Relaxed surfaces of Y3HfN4 (Cmmm)

Miller indices refer to the conventional cell with roughly a = 6.8 Å, b = 9.6 Å, c = 3.4 Å. A slab's termination, or an adsorbate's site, needn't be the most stable one. Unless it was free, the lattice is the bulk crystal's, which may come from another functional.

A (311) slab (6 Hf, 24 N and 18 Y atoms), relaxed in r2SCAN with the first 18 atoms held:
48
Lattice="6.7645 0 0 -1.695 8.7785 0 0 0 26.3662" pbc="T T F"
Y 0 0 11.339
Y 3.382 0 11.339
N 3.309 7.082 11.819
N 0.058 7.118 11.895
Hf 1.693 5.524 12.261
Y 5.075 5.524 12.261
N 3.328 3.931 12.627
N 0.076 3.967 12.702
Y 1.698 2.27 13.183
Y 5.08 2.27 13.183
N 0.068 0.609 13.74
N 3.32 0.574 13.664
Hf 0.009 7.795 14.105
Y 3.391 7.795 14.105
N 1.644 6.202 14.471
N 5.157 6.237 14.547
Y 0.014 4.541 15.027
Y 3.396 4.541 15.027
Y 5.02 3.848 7.646
N -0.285 2.366 8.194
N 3.543 2.458 8.383
Y 1.67 1.09 8.493
Hf 5.057 0.958 8.847
N 1.707 8.189 9.04
N 5 8.218 9.112
Y 3.345 6.536 9.463
Y 0.01 6.602 9.488
N 4.985 4.797 9.772
N 1.775 4.9 10.163
Y 0.036 3.314 10.367
Hf 3.313 3.304 10.383
N 5.036 1.641 10.827
N 1.754 1.731 10.767
N 1.684 2.899 15.489
N 5.138 2.843 15.613
Hf -0.004 1.181 15.982
Y 3.4 1.262 15.971
N 3.484 8.426 16.326
N -0.064 8.525 16.463
Y 1.766 6.858 16.848
Y 5.082 6.729 16.938
N 3.391 5.206 17.238
N -0.184 4.993 17.313
Hf 5.171 3.356 17.633
Y 1.719 3.705 17.755
N 0.049 2.034 17.989
N 3.317 2.122 18.167
Y 1.722 0.705 18.671
